Relaxed structures from a DFT study of one Kr atom in amorphous SiO2 of low density

They can include metastable forms, forms that only their symmetry keeps from distorting, and reference structures, such as a clean host or a free molecule. Many lattices were held, and may come from another functional. Learned potentials proposed many of the starting structures, and made any amorphous part.

A cell of the film with one added Kr (1 Kr, 72 O and 36 Si atoms), relaxed in r2SCAN+rVV10:
109
Lattice="12.318 -0.1508 -0.2036 -0.1481 12.188 0.2682 -0.2065 0.2695 12.4608" pbc="T T T"
O 3.631 2.754 0.299
O 5.879 11.702 0.327
Si 11.789 1.93 0.442
O 5.233 9.145 0.446
O 9.29 11.206 0.514
Si 12.048 7.13 0.589
O 1.074 2.354 0.738
O 6.131 2.013 0.829
O 3.429 11.028 0.832
Si 5.067 3.236 0.87
O 10.886 3.183 0.854
Si 10.45 4.71 1.023
O 11.817 5.589 1.031
Si 4.27 7.985 1.053
Si 10.819 11.351 1.059
O 11.312 0.66 1.349
O 5.161 6.958 1.889
O -0.003 8.116 2.121
O 3.223 8.732 2.058
Si 2.849 10.316 2.161
O 11.055 10.259 2.222
O 1.252 10.466 2.173
O 4.937 3.711 2.393
O 9.613 4.847 2.389
Si 0.069 9.56 2.796
O 7.557 6.516 2.854
Si 6.015 6.872 3.248
Si 8.418 5.229 3.377
O 7.373 3.985 3.536
O 3.42 10.987 3.512
Si 5.754 4.067 3.738
O 5.442 5.619 4.124
Kr 1.941 5.794 4.09
O 5.918 8.243 4.109
O 0.35 9.247 4.347
O 3.525 1.005 4.671
O 9.081 5.642 4.796
O 5.267 3.056 4.875
Si 3.089 11.607 4.972
O 1.544 11.296 5.421
Si 4.287 2.049 5.648
O 9.955 8.072 5.596
Si 6.339 8.494 5.666
Si 0.963 9.8 5.736
Si 8.964 6.799 5.899
O 7.062 9.929 5.874
O 7.419 7.328 6.015
O 4.028 10.848 6.064
O 2.25 8.954 6.306
O 3.186 2.931 6.454
O 9.584 10.55 6.455
O 7.678 0.137 6.626
O 5.19 1.139 6.623
O 4.968 8.456 6.561
O 12.036 9.586 6.562
Si 10.469 9.196 6.677
Si 3.718 9.461 6.862
Si 8.036 10.773 6.867
O 9.433 6.188 7.336
Si 6.425 0.667 7.523
Si 2.902 3.035 8.04
O 10.179 8.546 8.145
O 7.919 10.223 8.393
O 1.89 1.855 8.467
O 6.809 1.926 8.484
O 2.26 4.451 8.528
O 3.622 9.704 8.456
Si 9.383 7.198 8.606
O 4.327 2.82 8.76
O 5.819 11.619 8.769
O 7.793 7.406 8.874
Si 5.75 2.647 9.481
Si 6.778 10.521 9.501
O 2.177 11.608 9.548
O 0.02 0.456 9.671
Si 1.604 0.805 9.652
Si 3.064 10.305 9.846
O 6.128 9.099 9.922
O 6.314 4.081 9.986
Si 2.377 5.025 10.049
O 10.009 6.675 10
O 1.876 6.55 10.206
Si 6.955 7.743 10.212
O 3.923 5.004 10.427
O 9.632 12.272 10.487
O 5.904 6.618 10.623
O 2.199 9.152 10.581
Si 11.305 0.362 10.681
O 5.446 1.717 10.771
Si 5.438 5.12 10.888
O 4.22 10.825 10.861
O 7.406 11.062 10.878
O 2.06 1.441 11.087
O 1.613 4.041 11.092
O 11.307 1.849 11.34
Si 2.038 7.725 11.313
O 8.058 7.811 11.41
Si 9.448 6.984 11.504
Si 8.456 12.047 11.586
O 7.843 1.237 11.722
Si 2.001 2.771 12.04
Si 6.267 1.269 12.091
O 11.525 11.483 12.15
O 0.727 7.73 12.225
O 9.313 5.556 12.273
O 3.305 7.472 12.311
O 10.486 7.914 12.32
O 5.49 4.716 12.45
Si 4.548 10.891 12.437

A cell of the film with one added Kr (1 Kr, 72 O and 36 Si atoms), relaxed in r2SCAN+rVV10:
109
Lattice="12.318 -0.1508 -0.2036 -0.1481 12.188 0.2682 -0.2065 0.2695 12.4608" pbc="T T T"
O 3.637 2.749 0.292
O 5.886 11.702 0.32
Si 11.795 1.927 0.439
O 5.24 9.147 0.439
O 9.296 11.204 0.504
Si 12.054 7.126 0.592
O 1.08 2.351 0.734
O 6.138 2.012 0.823
O 3.436 11.03 0.829
Si 5.072 3.233 0.864
O 10.891 3.178 0.858
Si 10.455 4.705 1.026
O 11.822 5.584 1.033
Si 4.279 7.988 1.047
Si 10.826 11.346 1.048
O 11.323 0.653 1.341
O 5.172 6.961 1.88
O 0.009 8.11 2.125
O 3.234 8.733 2.056
Si 2.855 10.316 2.158
O 11.061 10.252 2.211
O 1.258 10.463 2.167
O 4.941 3.704 2.388
O 9.617 4.846 2.391
Si 0.075 9.558 2.792
O 7.561 6.514 2.859
Si 6.018 6.872 3.244
Si 8.422 5.227 3.38
O 7.373 3.986 3.537
O 3.422 10.989 3.51
Si 5.753 4.067 3.733
O 5.432 5.619 4.114
O 5.922 8.241 4.107
O 0.351 9.256 4.346
Kr 10.25 1.796 4.453
O 3.528 1.007 4.667
O 9.085 5.639 4.799
O 5.27 3.057 4.873
Si 3.092 11.61 4.969
O 1.548 11.302 5.422
Si 4.292 2.049 5.645
O 9.96 8.07 5.598
Si 6.345 8.494 5.662
Si 0.966 9.805 5.735
Si 8.968 6.797 5.902
O 7.07 9.93 5.865
O 7.424 7.328 6.015
O 4.032 10.852 6.061
O 2.255 8.959 6.302
O 3.19 2.933 6.449
O 9.591 10.549 6.453
O 7.683 0.136 6.621
O 5.195 1.139 6.619
O 4.974 8.461 6.559
O 12.041 9.586 6.563
Si 10.474 9.195 6.678
Si 3.723 9.464 6.859
Si 8.041 10.772 6.861
O 9.437 6.187 7.34
Si 6.429 0.667 7.518
Si 2.905 3.036 8.035
O 10.185 8.546 8.147
O 7.922 10.22 8.385
O 1.893 1.854 8.459
O 6.814 1.927 8.478
O 2.263 4.451 8.525
O 3.626 9.705 8.453
Si 9.389 7.198 8.609
O 4.331 2.819 8.756
O 5.824 11.618 8.764
O 7.799 7.406 8.877
Si 5.754 2.647 9.475
Si 6.783 10.519 9.495
O 2.178 11.607 9.542
Si 1.606 0.805 9.644
O 0.022 0.46 9.662
Si 3.066 10.306 9.842
O 6.134 9.099 9.921
O 6.317 4.081 9.981
Si 2.381 5.025 10.046
O 10.015 6.677 10.004
O 1.879 6.55 10.203
Si 6.96 7.743 10.214
O 3.927 5.004 10.424
O 9.636 12.274 10.478
O 5.908 6.618 10.621
O 2.2 9.152 10.577
Si 11.309 0.364 10.673
O 5.452 1.716 10.765
Si 5.442 5.119 10.885
O 4.221 10.826 10.856
O 7.412 11.062 10.87
O 2.063 1.44 11.079
O 1.617 4.041 11.089
O 11.312 1.849 11.336
Si 2.04 7.726 11.31
O 8.061 7.808 11.413
Si 9.452 6.983 11.508
Si 8.462 12.047 11.578
O 7.849 1.238 11.715
Si 2.005 2.769 12.034
Si 6.274 1.269 12.085
O 11.529 11.481 12.138
O 0.73 7.728 12.223
O 9.319 5.552 12.275
O 3.308 7.476 12.307
O 10.489 7.912 12.328
O 5.494 4.715 12.446
Si 4.553 10.892 12.431

A cell of the film with one added Kr (1 Kr, 72 O and 36 Si atoms), relaxed in r2SCAN+rVV10:
109
Lattice="12.318 -0.1508 -0.2036 -0.1481 12.188 0.2682 -0.2065 0.2695 12.4608" pbc="T T T"
O 3.635 2.744 0.282
O 5.883 11.699 0.311
Si 11.792 1.92 0.426
O 5.239 9.143 0.428
O 9.291 11.198 0.502
Si 12.05 7.124 0.575
O 1.077 2.345 0.722
O 6.14 2.01 0.809
O 10.888 3.175 0.832
O 3.433 11.024 0.816
Si 5.071 3.23 0.851
Si 10.451 4.702 1.005
O 11.818 5.582 1.015
Si 4.277 7.983 1.032
Si 10.821 11.342 1.047
O 11.314 0.652 1.335
O 5.169 6.956 1.866
O 3.23 8.727 2.041
O 0.001 8.107 2.109
Si 2.853 10.31 2.145
O 11.058 10.25 2.21
O 1.256 10.458 2.156
O 4.943 3.701 2.375
O 9.613 4.836 2.371
O 7.56 6.509 2.841
Si 0.073 9.553 2.782
Si 6.017 6.869 3.229
Si 8.422 5.224 3.362
O 7.373 3.983 3.529
O 3.423 10.982 3.496
Si 5.753 4.064 3.722
O 5.432 5.617 4.1
O 5.922 8.239 4.089
O 0.354 9.244 4.334
O 3.528 1.002 4.653
O 9.09 5.641 4.778
O 5.266 3.056 4.862
Si 3.092 11.604 4.955
O 1.548 11.295 5.406
Si 4.289 2.045 5.632
O 9.959 8.074 5.579
Si 6.344 8.492 5.646
Si 0.967 9.798 5.721
Si 8.969 6.799 5.88
O 7.07 9.927 5.854
O 7.424 7.325 5.994
O 4.032 10.847 6.048
O 2.256 8.954 6.291
O 3.185 2.924 6.439
O 9.59 10.55 6.441
O 4.974 8.456 6.542
O 12.041 9.585 6.548
O 7.682 0.135 6.609
O 5.194 1.135 6.605
Si 10.474 9.196 6.662
Si 3.724 9.459 6.846
Si 8.041 10.771 6.85
O 9.437 6.19 7.317
Si 6.428 0.664 7.505
Si 2.898 3.028 8.024
Kr 10.337 2.939 8.06
O 10.183 8.546 8.13
O 3.63 9.698 8.44
O 7.922 10.22 8.374
O 1.883 1.85 8.451
O 6.809 1.925 8.465
O 2.257 4.445 8.512
Si 9.387 7.196 8.589
O 4.323 2.812 8.747
O 5.824 11.616 8.752
O 7.797 7.402 8.857
Si 5.748 2.642 9.463
Si 6.781 10.516 9.484
O 2.187 11.605 9.526
Si 1.607 0.796 9.635
O 0.027 0.433 9.66
Si 3.07 10.3 9.828
O 6.131 9.094 9.904
O 6.313 4.077 9.966
Si 2.376 5.02 10.033
O 10.013 6.671 9.983
O 1.874 6.545 10.191
Si 6.958 7.739 10.195
O 3.924 5.003 10.407
O 9.638 12.253 10.473
O 5.908 6.614 10.607
O 2.2 9.148 10.562
Si 11.31 0.345 10.668
O 5.451 1.711 10.753
O 4.224 10.82 10.844
Si 5.438 5.116 10.87
O 7.408 11.054 10.863
O 2.063 1.433 11.07
O 1.616 4.034 11.077
O 11.313 1.833 11.326
Si 2.039 7.722 11.296
O 8.062 7.807 11.392
Si 9.452 6.979 11.487
Si 8.46 12.036 11.572
O 7.85 1.23 11.703
Si 2.004 2.763 12.024
Si 6.274 1.264 12.072
O 11.528 11.47 12.14
O 0.73 7.727 12.211
O 9.315 5.55 12.255
O 3.308 7.471 12.291
O 10.489 7.909 12.306
O 5.489 4.712 12.431
Si 4.552 10.888 12.42

A cell of the film with one added Kr (1 Kr, 72 O and 36 Si atoms), relaxed in r2SCAN+rVV10:
109
Lattice="12.318 -0.1508 -0.2036 -0.1481 12.188 0.2682 -0.2065 0.2695 12.4608" pbc="T T T"
O 5.715 4.449 0.011
O 3.649 2.758 0.32
O 5.901 11.704 0.349
Si 11.807 1.935 0.463
O 5.253 9.146 0.469
O 9.31 11.209 0.537
Si 12.065 7.135 0.607
O 6.15 2.015 0.85
O 1.092 2.36 0.761
Si 5.085 3.239 0.891
O 10.903 3.188 0.873
O 3.451 11.032 0.854
Si 10.467 4.714 1.043
O 11.834 5.594 1.047
Si 4.289 7.987 1.074
Si 10.838 11.356 1.083
O 11.33 0.666 1.371
O 5.178 6.958 1.912
O 0.01 8.123 2.139
O 3.242 8.735 2.078
Si 2.869 10.319 2.182
O 11.076 10.267 2.248
O 1.272 10.47 2.191
O 4.955 3.711 2.415
O 9.635 4.854 2.411
Si 0.089 9.565 2.816
O 7.575 6.52 2.875
Si 6.033 6.873 3.27
Si 8.437 5.233 3.396
O 7.392 3.986 3.548
O 3.438 10.99 3.534
Si 5.774 4.066 3.758
Kr 2.014 5.741 3.831
O 5.463 5.618 4.147
O 5.932 8.243 4.131
O 0.375 9.248 4.366
O 3.542 1.008 4.693
O 9.095 5.642 4.818
O 5.29 3.054 4.897
Si 3.107 11.61 4.993
O 1.562 11.3 5.443
O 9.968 8.073 5.616
Si 4.307 2.05 5.669
Si 6.354 8.494 5.688
Si 0.981 9.802 5.757
Si 8.977 6.799 5.921
O 7.078 9.929 5.897
O 7.433 7.327 6.037
O 4.046 10.85 6.085
O 2.267 8.958 6.332
O 3.207 2.935 6.475
O 9.6 10.551 6.475
O 7.693 0.138 6.646
O 5.203 1.137 6.648
O 4.983 8.457 6.583
O 12.051 9.587 6.579
Si 10.484 9.197 6.696
Si 3.735 9.464 6.885
Si 8.052 10.774 6.888
O 9.448 6.188 7.357
Si 6.441 0.669 7.545
Si 2.92 3.038 8.06
O 10.196 8.547 8.165
O 7.938 10.226 8.414
O 1.907 1.858 8.488
O 6.827 1.93 8.503
O 2.278 4.454 8.549
O 3.643 9.709 8.478
Si 9.399 7.199 8.626
O 4.344 2.821 8.783
O 5.839 11.622 8.793
O 7.81 7.409 8.895
Si 5.768 2.649 9.502
Si 6.798 10.523 9.524
O 2.199 11.613 9.571
O 0.04 0.456 9.694
Si 1.623 0.808 9.673
O 6.146 9.102 9.943
Si 3.085 10.31 9.869
O 6.331 4.083 10.007
O 10.025 6.676 10.02
Si 2.395 5.028 10.07
O 1.895 6.554 10.226
Si 6.972 7.746 10.233
O 3.941 5.006 10.45
O 9.653 12.273 10.51
O 5.921 6.62 10.644
O 2.22 9.156 10.603
Si 11.326 0.364 10.704
O 5.467 1.717 10.792
Si 5.456 5.122 10.91
O 4.242 10.827 10.884
O 7.427 11.063 10.901
O 2.079 1.445 11.109
O 1.63 4.045 11.113
Si 2.058 7.728 11.334
O 11.328 1.852 11.361
O 8.075 7.815 11.43
Si 9.465 6.988 11.524
Si 8.477 12.048 11.609
O 7.864 1.239 11.743
Si 6.288 1.271 12.112
Si 2.018 2.776 12.062
O 0.747 7.735 12.246
O 11.545 11.487 12.174
O 9.328 5.561 12.295
O 3.324 7.474 12.332
O 10.504 7.919 12.336
Si 4.57 10.893 12.46

A cell of the film with one added Kr (1 Kr, 72 O and 36 Si atoms), relaxed in r2SCAN+rVV10:
109
Lattice="12.318 -0.1508 -0.2036 -0.1481 12.188 0.2682 -0.2065 0.2695 12.4608" pbc="T T T"
O 5.654 4.447 0.02
O 3.612 2.719 0.304
Si 11.759 1.918 0.425
O 5.211 9.132 0.408
O 5.884 11.67 0.356
O 9.265 11.163 0.493
Si 12.034 7.142 0.579
O 1.048 2.321 0.732
O 6.122 2.002 0.833
O 10.873 3.186 0.831
O 3.416 11.025 0.808
Si 5.043 3.214 0.88
Si 10.444 4.715 1
O 11.813 5.593 1.002
Si 4.25 7.986 1.035
Si 10.79 11.336 1.045
O 11.26 0.653 1.328
O 5.154 6.962 1.858
O -0.009 8.112 2.122
O 3.224 8.743 2.056
Si 2.839 10.326 2.146
O 11.042 10.253 2.213
O 1.242 10.465 2.156
O 4.916 3.68 2.406
O 9.611 4.86 2.369
O 7.555 6.533 2.82
Si 0.06 9.562 2.788
Si 6.014 6.891 3.212
Si 8.415 5.251 3.354
O 7.366 4.009 3.523
O 3.406 11.021 3.489
Si 5.746 4.082 3.729
O 5.429 5.641 4.084
O 5.923 8.27 4.061
O 0.342 9.268 4.343
O 3.519 1.048 4.649
O 9.075 5.684 4.77
O 5.265 3.093 4.889
Si 3.075 11.652 4.945
O 1.531 11.335 5.393
Si 4.286 2.072 5.646
O 9.993 8.104 5.578
Si 6.356 8.566 5.605
Si 0.962 9.836 5.721
O 7.073 10.007 5.795
Si 8.98 6.846 5.869
O 7.452 7.42 5.971
O 4.014 10.908 6.046
O 2.259 8.997 6.281
O 3.186 2.931 6.476
O 4.991 8.54 6.51
O 9.589 10.577 6.453
O 7.689 0.168 6.642
O 5.194 1.153 6.606
O 12.046 9.624 6.562
Si 10.48 9.228 6.672
Si 3.724 9.513 6.834
Si 8.035 10.802 6.842
Kr 5.321 5.473 7.314
O 9.426 6.222 7.309
Si 6.413 0.675 7.521
Si 2.869 3.012 8.057
O 10.173 8.571 8.134
O 7.88 10.2 8.345
O 1.828 1.844 8.445
O 3.628 9.724 8.432
O 6.771 1.92 8.506
O 2.238 4.433 8.547
Si 9.378 7.22 8.59
O 5.798 11.607 8.738
O 4.261 2.745 8.828
O 7.786 7.402 8.864
Si 5.702 2.601 9.52
Si 6.751 10.503 9.468
O 2.165 11.605 9.532
Si 1.574 0.792 9.636
O -0.005 0.425 9.662
Si 3.066 10.312 9.826
O 6.106 9.079 9.9
O 10.008 6.701 9.986
O 6.272 4.022 10.051
Si 2.354 5.018 10.063
O 1.841 6.541 10.208
Si 6.942 7.731 10.202
O 3.9 5.015 10.442
O 9.61 12.251 10.475
O 5.916 6.588 10.629
O 2.213 9.145 10.554
Si 11.282 0.346 10.671
O 5.421 1.647 10.794
O 4.219 10.84 10.842
O 7.38 11.052 10.843
Si 5.414 5.104 10.914
O 2.033 1.433 11.069
O 1.597 4.035 11.111
O 11.284 1.837 11.321
Si 2.016 7.73 11.299
O 8.048 7.822 11.396
Si 9.439 6.998 11.49
Si 8.433 12.02 11.571
O 7.833 1.212 11.728
Si 1.98 2.75 12.04
Si 6.26 1.239 12.112
O 11.504 11.473 12.143
O 9.306 5.563 12.25
O 0.699 7.771 12.203
O 3.268 7.465 12.31
O 10.465 7.926 12.324
Si 4.54 10.886 12.421
